Relaxed structures: P6222 CrSi2(10-10) on I-42d AgInTe2(001)

3 cells of CrSi2(10-10) on 2 of AgInTe2(001), with [0001] along [100]; the film is strained by +2.9% and −0.7% in the plane and −0.5% along its normal. The learned potential PET-MAD placed the film on the substrate, for up to three pairs of terminations. DFT then relaxed up to 6 Å on each side of the interface, with the rest of the substrate held and the rest of the film rigid, and the same atoms of each slab alone.

The interface (14 Ag, 54 Cr, 14 In, 108 Si and 28 Te atoms), relaxed in r2SCAN+rVV10:
218
Lattice="6.4964 0 0 0 12.9928 0 0 0 57.6" pbc="T T F"
Te 4.595 5.431 6.574
Te 4.595 11.927 6.574
Ag 4.149 3.596 8.437
Ag 4.149 10.092 8.437
In 5.988 6.089 8.735
In 5.988 12.585 8.735
Te 1.646 4.731 9.878
Te 1.646 11.228 9.878
Te 4.761 1.645 10.197
Te 4.761 8.142 10.197
Ag 3.062 6.338 11.636
Ag 3.062 12.835 11.636
In 0.046 3.262 11.667
In 0.046 9.759 11.667
Te 1.624 1.596 13.231
Te 4.872 4.9 13.231
Te 1.624 8.093 13.231
Te 4.872 11.396 13.231
Ag 0 0 14.817
In 3.248 3.248 14.817
Ag 0 6.496 14.817
In 3.248 9.745 14.817
Te 4.9 1.624 16.404
Te 1.596 4.872 16.404
Te 4.9 8.12 16.404
Te 1.596 11.369 16.404
In 3.248 0 17.99
Ag 0 3.248 17.99
In 3.248 6.496 17.99
Ag 0 9.745 17.99
Te 1.624 1.652 19.576
Te 4.872 4.845 19.576
Te 1.624 8.148 19.576
Te 4.872 11.341 19.576
In 0 0 21.163
Ag 3.248 3.248 21.163
In 0 6.496 21.163
Ag 3.248 9.745 21.163
Te 4.845 1.624 22.749
Te 1.652 4.872 22.749
Te 4.845 8.12 22.749
Te 1.652 11.369 22.749
In 0.966 8.796 23.795
Ag 2.881 6.85 24.298
Ag 3.188 0.067 24.367
In 0.049 3.233 24.356
Te 4.469 4.766 25.493
Te 1.051 1.177 26.036
Te 0.626 10.196 26.506
Te 2.401 7.816 26.92
In 3.621 2.446 26.975
Te 3.605 11.826 27.003
Te 1.414 4.528 27.258
In 4.775 9.294 27.811
Ag 5.485 0.734 27.897
Ag 5.291 5.506 27.989
Cr 1.46 2.349 28.824
Cr 1.67 10.987 28.833
Cr 1.498 6.527 28.915
Si 5.853 3.271 29.417
Si 5.925 7.552 29.428
Si 6.031 11.908 29.464
Si 1.58 0.167 29.871
Si 1.483 8.803 29.9
Si 3.556 2.25 29.977
Si 1.479 4.421 30.03
Si 3.589 6.512 30.006
Si 3.633 10.896 30.098
Cr 5.751 9.828 30.648
Cr 5.767 1.144 30.689
Cr 5.8 5.482 30.724
Si 3.64 0.094 31.325
Si 1.434 2.258 31.275
Si 3.622 4.394 31.327
Si 1.466 6.603 31.306
Si 3.608 8.685 31.311
Si 1.477 10.938 31.273
Si 5.788 3.338 31.905
Si 5.796 7.667 31.895
Si 5.801 12.007 31.902
Cr 1.48 0.092 32.534
Cr 1.464 8.759 32.536
Cr 3.622 2.258 32.561
Cr 1.464 4.416 32.57
Cr 3.631 6.588 32.578
Cr 3.638 10.918 32.573
Si 5.8 1.171 33.172
Si 5.799 5.503 33.188
Si 5.798 9.834 33.17
Si 3.633 0.093 33.812
Si 1.47 2.252 33.806
Si 3.635 4.421 33.813
Si 1.468 6.582 33.817
Si 3.637 8.755 33.806
Si 1.469 10.913 33.801
Cr 5.807 3.337 34.431
Cr 5.81 7.671 34.433
Cr 5.812 12.003 34.425
Si 1.466 0.097 35.054
Si 3.649 2.248 35.053
Si 1.466 4.428 35.054
Si 3.649 6.579 35.053
Si 1.466 8.759 35.054
Si 3.649 10.91 35.053
Si 5.805 1.172 35.676
Si 5.805 5.503 35.676
Si 5.805 9.834 35.676
Cr 3.636 0.09 36.304
Cr 1.472 2.253 36.307
Cr 3.636 4.421 36.304
Cr 1.472 6.583 36.307
Cr 3.636 8.752 36.304
Cr 1.472 10.915 36.307
Si 5.804 3.339 36.942
Si 5.804 7.67 36.942
Si 5.804 12.001 36.942
Si 1.484 0.081 37.565
Si 3.63 2.265 37.563
Si 1.484 4.412 37.565
Si 3.63 6.596 37.563
Si 1.484 8.742 37.565
Si 3.63 10.927 37.563
Cr 5.805 1.174 38.187
Cr 5.805 5.505 38.187
Cr 5.805 9.836 38.187
Si 3.649 0.083 38.811
Si 1.466 2.263 38.812
Si 3.649 4.414 38.811
Si 1.466 6.594 38.812
Si 3.649 8.745 38.811
Si 1.466 10.925 38.812
Si 5.805 3.338 39.435
Si 5.805 7.668 39.435
Si 5.805 11.999 39.435
Cr 1.472 0.087 40.065
Cr 3.636 2.256 40.063
Cr 1.472 4.418 40.065
Cr 3.636 6.587 40.063
Cr 1.472 8.749 40.065
Cr 3.636 10.918 40.063
Si 5.804 1.173 40.701
Si 5.804 5.504 40.701
Si 5.804 9.835 40.701
Si 3.63 0.1 41.321
Si 1.484 2.246 41.323
Si 3.63 4.431 41.321
Si 1.484 6.577 41.323
Si 3.63 8.762 41.321
Si 1.484 10.908 41.323
Cr 5.805 3.339 41.945
Cr 5.805 7.67 41.945
Cr 5.805 12.001 41.945
Si 1.466 0.097 42.57
Si 3.649 2.248 42.57
Si 1.466 4.428 42.57
Si 3.649 6.579 42.57
Si 1.466 8.759 42.57
Si 3.649 10.91 42.57
Si 5.805 1.172 43.193
Si 5.805 5.503 43.193
Si 5.805 9.834 43.193
Cr 3.636 0.09 43.821
Cr 1.472 2.253 43.824
Cr 3.636 4.421 43.821
Cr 1.472 6.583 43.824
Cr 3.636 8.752 43.821
Cr 1.472 10.915 43.824
Si 5.804 3.339 44.459
Si 5.804 7.67 44.459
Si 5.804 12.001 44.459
Si 1.484 0.081 45.081
Si 3.63 2.265 45.08
Si 1.484 4.412 45.081
Si 3.63 6.596 45.08
Si 1.484 8.742 45.081
Si 3.63 10.927 45.08
Cr 5.805 1.174 45.703
Cr 5.805 5.505 45.703
Cr 5.805 9.836 45.703
Si 3.646 0.081 46.341
Si 1.474 2.263 46.333
Si 3.646 4.412 46.341
Si 1.474 6.594 46.333
Si 3.646 8.743 46.341
Si 1.474 10.925 46.333
Si 5.808 3.336 46.965
Si 5.808 7.667 46.965
Si 5.808 11.998 46.965
Cr 1.483 0.091 47.551
Cr 3.636 2.256 47.56
Cr 1.483 4.422 47.551
Cr 3.636 6.587 47.56
Cr 1.483 8.753 47.551
Cr 3.636 10.918 47.56
Si 5.812 1.172 48.259
Si 5.812 5.503 48.259
Si 5.812 9.834 48.259
Si 1.487 2.222 48.833
Si 1.487 6.553 48.833
Si 1.487 10.884 48.833
Si 3.636 0.112 48.859
Si 3.636 4.443 48.859
Si 3.636 8.774 48.859
Cr 5.854 3.318 49.415
Cr 5.854 7.649 49.415
Cr 5.854 11.98 49.415
Si 3.703 2.281 50.183
Si 1.487 4.321 50.187
Si 3.703 6.612 50.183
Si 1.487 8.652 50.187
Si 3.703 10.943 50.183
Si 1.487 12.982 50.187
Si 5.776 1.107 50.757
Si 5.776 5.438 50.757
Si 5.776 9.768 50.757
Cr 3.675 0.092 51.157
Cr 3.675 4.423 51.157
Cr 3.675 8.754 51.157

The strained slab of P6222 CrSi2(10-10) alone (54 Cr and 108 Si atoms), relaxed in r2SCAN+rVV10:
162
Lattice="6.4964 0 0 0 12.9928 0 0 0 35.84" pbc="T T F"
Cr 1.333 2.111 6.837
Cr 1.333 6.442 6.837
Cr 1.333 10.773 6.837
Si 5.792 3.147 7.247
Si 5.792 7.478 7.247
Si 5.792 11.809 7.247
Si 3.504 2.084 7.831
Si 1.363 4.304 7.806
Si 3.504 6.415 7.831
Si 1.363 8.635 7.807
Si 3.504 10.746 7.831
Si 1.363 12.966 7.807
Cr 5.679 1.021 8.562
Cr 5.679 5.352 8.562
Cr 5.679 9.683 8.562
Si 1.374 2.144 9.154
Si 3.551 4.276 9.171
Si 1.374 6.475 9.154
Si 3.551 8.607 9.171
Si 1.374 10.806 9.154
Si 3.551 12.938 9.171
Si 5.708 3.215 9.741
Si 5.708 7.546 9.741
Si 5.708 11.877 9.741
Cr 3.546 2.139 10.412
Cr 1.389 4.302 10.395
Cr 3.546 6.47 10.412
Cr 1.389 8.633 10.395
Cr 3.546 10.8 10.412
Cr 1.389 12.964 10.395
Si 5.716 1.051 11.021
Si 5.716 5.382 11.021
Si 5.716 9.713 11.021
Si 1.391 2.132 11.66
Si 3.553 4.301 11.66
Si 1.391 6.463 11.66
Si 3.553 8.632 11.66
Si 1.391 10.794 11.66
Si 3.553 12.963 11.66
Cr 5.728 3.218 12.286
Cr 5.728 7.549 12.286
Cr 5.728 11.88 12.286
Si 3.567 2.128 12.905
Si 1.384 4.307 12.905
Si 3.567 6.458 12.905
Si 1.384 8.638 12.905
Si 3.567 10.79 12.905
Si 1.384 12.969 12.905
Si 5.723 1.051 13.528
Si 5.723 5.382 13.528
Si 5.723 9.713 13.528
Cr 1.39 2.132 14.159
Cr 3.554 4.301 14.156
Cr 1.39 6.463 14.159
Cr 3.554 8.632 14.156
Cr 1.39 10.794 14.159
Cr 3.554 12.962 14.156
Si 5.722 3.218 14.794
Si 5.722 7.549 14.794
Si 5.722 11.88 14.794
Si 3.548 2.144 15.415
Si 1.402 4.291 15.417
Si 3.548 6.475 15.415
Si 1.402 8.622 15.417
Si 3.548 10.806 15.415
Si 1.402 12.953 15.417
Cr 5.723 1.053 16.038
Cr 5.723 5.384 16.038
Cr 5.723 9.715 16.038
Si 1.384 2.142 16.664
Si 3.567 4.293 16.663
Si 1.384 6.473 16.664
Si 3.567 8.624 16.663
Si 1.384 10.804 16.664
Si 3.567 12.955 16.663
Si 5.723 3.217 17.287
Si 5.723 7.548 17.287
Si 5.723 11.879 17.287
Cr 3.554 2.135 17.915
Cr 1.39 4.297 17.917
Cr 3.554 6.466 17.915
Cr 1.39 8.628 17.917
Cr 3.554 10.797 17.915
Cr 1.39 12.959 17.917
Si 5.722 1.053 18.552
Si 5.722 5.384 18.552
Si 5.722 9.714 18.552
Si 1.402 2.125 19.175
Si 3.548 4.31 19.173
Si 1.402 6.456 19.175
Si 3.548 8.641 19.173
Si 1.402 10.787 19.175
Si 3.548 12.972 19.173
Cr 5.723 3.219 19.797
Cr 5.723 7.55 19.797
Cr 5.723 11.88 19.797
Si 3.567 2.128 20.421
Si 1.384 4.307 20.422
Si 3.567 6.458 20.421
Si 1.384 8.638 20.422
Si 3.567 10.79 20.421
Si 1.384 12.969 20.422
Si 5.723 1.051 21.045
Si 5.723 5.382 21.045
Si 5.723 9.713 21.045
Cr 1.39 2.132 21.675
Cr 3.554 4.301 21.673
Cr 1.39 6.463 21.675
Cr 3.554 8.632 21.673
Cr 1.39 10.794 21.675
Cr 3.554 12.962 21.673
Si 5.722 3.218 22.311
Si 5.722 7.549 22.311
Si 5.722 11.88 22.311
Si 3.548 2.144 22.931
Si 1.402 4.291 22.933
Si 3.548 6.475 22.931
Si 1.402 8.622 22.933
Si 3.548 10.806 22.931
Si 1.402 12.953 22.933
Cr 5.723 1.053 23.555
Cr 5.723 5.384 23.555
Cr 5.723 9.715 23.555
Si 1.391 2.142 24.185
Si 3.564 4.292 24.192
Si 1.391 6.473 24.185
Si 3.564 8.622 24.192
Si 1.391 10.804 24.185
Si 3.564 12.953 24.192
Si 5.726 3.216 24.816
Si 5.726 7.546 24.816
Si 5.726 11.877 24.816
Cr 3.554 2.135 25.412
Cr 1.401 4.301 25.402
Cr 3.554 6.466 25.412
Cr 1.401 8.632 25.402
Cr 3.554 10.797 25.412
Cr 1.401 12.963 25.402
Si 5.73 1.052 26.111
Si 5.73 5.382 26.111
Si 5.73 9.713 26.111
Si 1.405 2.101 26.685
Si 3.554 4.322 26.71
Si 1.405 6.432 26.685
Si 3.554 8.653 26.71
Si 1.405 10.763 26.685
Si 3.554 12.984 26.71
Cr 5.772 3.198 27.266
Cr 5.772 7.528 27.266
Cr 5.772 11.859 27.266
Si 3.621 2.16 28.035
Si 1.405 4.2 28.039
Si 3.621 6.491 28.035
Si 1.405 8.531 28.039
Si 3.621 10.822 28.035
Si 1.405 12.862 28.039
Si 5.694 0.986 28.609
Si 5.694 5.317 28.609
Si 5.694 9.648 28.609
Cr 3.593 4.302 29.009
Cr 3.593 8.633 29.009
Cr 3.593 12.964 29.009
